Relaxed structures: Pm-3m HoTl(110) on I4/mmm Pt2Si(101)

6 cells of HoTl(110) on 8 of Pt2Si(101), with [001] along [10-1]; the film is strained by −0.5% and −4.3% in the plane and +3.1% along its normal. The learned potential PET-MAD placed the film on the substrate, for up to three pairs of terminations. DFT then relaxed up to 6 Å on each side of the interface, with the rest of the substrate held and the rest of the film rigid, and the same atoms of each slab alone.

The interface (30 Ho, 64 Pt, 32 Si and 30 Tl atoms), relaxed in r2SCAN+rVV10:
156
Lattice="0 7.1388 0 -15.7516 0 0 0 0 38.4" pbc="T T F"
Pt -13.785 1.586 6.902
Pt -9.848 1.586 6.902
Pt -5.91 1.586 6.902
Pt -1.972 1.586 6.902
Pt -11.816 5.156 6.902
Pt -7.879 5.156 6.902
Pt -3.941 5.156 6.902
Pt -0.003 5.156 6.902
Si -11.815 0.376 7.381
Si -7.877 0.376 7.381
Si -3.939 0.376 7.381
Si -0.002 0.376 7.381
Si -13.784 3.946 7.381
Si -9.846 3.946 7.381
Si -5.908 3.946 7.381
Si -1.97 3.946 7.381
Pt -11.815 2.788 8.342
Pt -7.877 2.788 8.342
Pt -3.94 2.788 8.342
Pt -0.002 2.788 8.342
Pt -13.784 6.358 8.342
Pt -9.846 6.358 8.342
Pt -5.909 6.358 8.342
Pt -1.971 6.358 8.342
Pt -11.814 0.417 9.918
Pt -7.877 0.417 9.918
Pt -3.939 0.417 9.918
Pt -0.001 0.417 9.918
Pt -13.783 3.987 9.918
Pt -9.845 3.987 9.918
Pt -5.908 3.987 9.918
Pt -1.97 3.987 9.918
Si -11.814 2.768 10.75
Si -7.876 2.768 10.75
Si -3.939 2.768 10.75
Si -0.001 2.768 10.75
Si -13.783 6.337 10.75
Si -9.845 6.337 10.75
Si -5.907 6.337 10.75
Si -1.97 6.337 10.75
Pt -13.783 1.553 11.555
Pt -9.845 1.553 11.555
Pt -5.907 1.553 11.555
Pt -1.969 1.553 11.555
Pt -11.814 5.122 11.555
Pt -7.876 5.122 11.555
Pt -3.938 5.122 11.555
Pt 0 5.122 11.555
Pt -11.814 2.639 13.197
Pt -7.876 2.639 13.197
Pt -3.938 2.639 13.197
Pt 0 2.639 13.197
Pt -13.783 6.208 13.197
Pt -9.845 6.208 13.197
Pt -5.907 6.208 13.197
Pt -1.969 6.208 13.197
Si -13.781 1.411 14.009
Si -9.841 1.407 13.998
Si -5.914 1.416 14.017
Si -1.965 1.418 14.009
Si -11.817 4.988 14.008
Si -7.869 4.985 14.017
Si -3.942 4.976 13.996
Si -0.003 4.982 14.011
Pt -15.745 0.19 14.843
Pt -11.813 0.191 14.849
Pt -3.943 0.2 14.825
Pt -13.79 3.76 14.841
Pt -9.838 3.768 14.828
Pt -1.97 3.76 14.85
Pt -7.875 0.182 14.853
Pt -5.909 3.752 14.854
Pt -9.835 1.353 16.431
Pt -1.953 1.377 16.444
Pt -11.826 4.945 16.441
Pt -3.947 4.922 16.428
Pt -13.776 1.371 16.456
Pt -5.934 1.372 16.471
Pt -7.849 4.941 16.473
Pt -0.011 4.943 16.459
Si -3.927 0.134 17.258
Si -0.028 0.162 17.328
Si -13.754 3.728 17.319
Si -9.86 3.705 17.265
Si -11.814 0.189 17.372
Si -7.867 0.166 17.369
Si -5.913 3.739 17.372
Si -1.969 3.758 17.373
Pt -3.933 2.515 18.018
Pt -13.807 6.126 18.044
Pt -9.849 6.087 18.022
Pt -11.775 2.51 18.052
Pt -15.721 2.562 18.051
Pt -7.935 2.551 18.088
Pt -5.844 6.116 18.089
Pt -2.017 6.085 18.056
Ho -9.661 1.062 19.848
Ho -4.071 4.63 19.838
Ho -14.459 1.006 20.004
Ho -14.972 4.558 20.034
Ho -4.325 0.849 20.15
Ho -9.336 4.435 20.143
Tl -1.639 2.566 20.436
Tl -12.057 6.12 20.408
Tl -6.794 2.718 20.631
Tl -12.127 2.946 20.712
Tl -6.9 6.324 20.65
Tl -1.556 6.499 20.705
Tl -9.457 2.737 23.041
Tl -14.765 2.77 23.014
Tl -4.2 2.773 23.05
Tl -14.682 6.345 23.012
Tl -9.502 6.344 23.042
Tl -4.235 6.303 23.045
Ho -12.092 0.959 23.07
Ho -6.857 0.971 23.147
Ho -6.839 4.536 23.137
Ho -1.606 4.528 23.076
Ho -1.595 1.014 23.177
Ho -12.102 4.59 23.18
Ho -14.72 0.988 25.837
Ho -9.47 0.988 25.837
Ho -4.219 0.988 25.837
Tl -12.095 2.772 25.837
Tl -6.844 2.772 25.837
Tl -1.594 2.772 25.837
Ho -14.72 4.557 25.837
Ho -9.47 4.557 25.837
Ho -4.219 4.557 25.837
Tl -12.095 6.342 25.837
Tl -6.844 6.342 25.837
Tl -1.594 6.342 25.837
Ho -12.094 0.986 28.578
Ho -6.844 0.986 28.578
Ho -1.593 0.986 28.578
Tl -14.717 2.771 28.605
Tl -9.466 2.771 28.605
Tl -4.216 2.771 28.605
Ho -12.094 4.555 28.578
Ho -6.844 4.555 28.578
Ho -1.593 4.555 28.578
Tl -14.717 6.34 28.605
Tl -9.466 6.34 28.605
Tl -4.216 6.34 28.605
Ho -14.725 0.967 31.355
Ho -9.475 0.967 31.355
Ho -4.224 0.967 31.355
Ho -14.725 4.537 31.355
Ho -9.475 4.537 31.355
Ho -4.224 4.537 31.355
Tl -12.102 2.754 31.489
Tl -6.851 2.754 31.489
Tl -1.601 2.754 31.489
Tl -12.102 6.323 31.489
Tl -6.851 6.323 31.489
Tl -1.601 6.323 31.489

The strained slab of Pm-3m HoTl(110) alone (30 Ho and 30 Tl atoms), relaxed in r2SCAN+rVV10:
60
Lattice="0 7.1388 0 -15.7516 0 0 0 0 25.6" pbc="T T F"
Tl -12.165 2.763 7.156
Tl -6.917 2.78 7.17
Tl -1.663 2.779 7.17
Tl -6.918 6.34 7.169
Tl -1.662 6.343 7.171
Tl -12.164 6.356 7.167
Ho -14.789 0.99 7.307
Ho -9.53 0.989 7.308
Ho -4.287 0.989 7.312
Ho -14.776 4.558 7.308
Ho -9.544 4.557 7.302
Ho -4.284 4.559 7.31
Tl -14.73 2.786 10.045
Tl -9.484 2.791 10.042
Tl -4.232 2.794 10.049
Tl -14.734 6.362 10.044
Tl -9.484 6.359 10.042
Tl -4.233 6.355 10.05
Ho -12.108 1.005 10.072
Ho -6.858 1.007 10.067
Ho -1.613 1.005 10.065
Ho -12.11 4.575 10.064
Ho -6.863 4.577 10.068
Ho -1.603 4.576 10.066
Ho -14.703 1.01 12.805
Ho -9.452 1.01 12.805
Ho -4.201 1.01 12.805
Tl -12.077 2.795 12.805
Tl -6.827 2.795 12.805
Tl -1.576 2.795 12.805
Ho -14.703 4.579 12.805
Ho -9.452 4.579 12.805
Ho -4.201 4.579 12.805
Tl -12.077 6.364 12.805
Tl -6.827 6.364 12.805
Tl -1.576 6.364 12.805
Ho -12.077 1.008 15.546
Ho -6.826 1.008 15.546
Ho -1.576 1.008 15.546
Ho -12.077 4.578 15.546
Ho -6.826 4.578 15.546
Ho -1.576 4.578 15.546
Tl -14.699 2.793 15.572
Tl -9.448 2.793 15.572
Tl -4.198 2.793 15.572
Tl -14.699 6.363 15.572
Tl -9.448 6.363 15.572
Tl -4.198 6.363 15.572
Ho -14.708 0.99 18.323
Ho -9.457 0.99 18.323
Ho -4.207 0.99 18.323
Ho -14.708 4.559 18.323
Ho -9.457 4.559 18.323
Ho -4.207 4.559 18.323
Tl -12.084 2.776 18.457
Tl -6.834 2.776 18.457
Tl -1.583 2.776 18.457
Tl -12.084 6.345 18.457
Tl -6.834 6.345 18.457
Tl -1.583 6.345 18.457
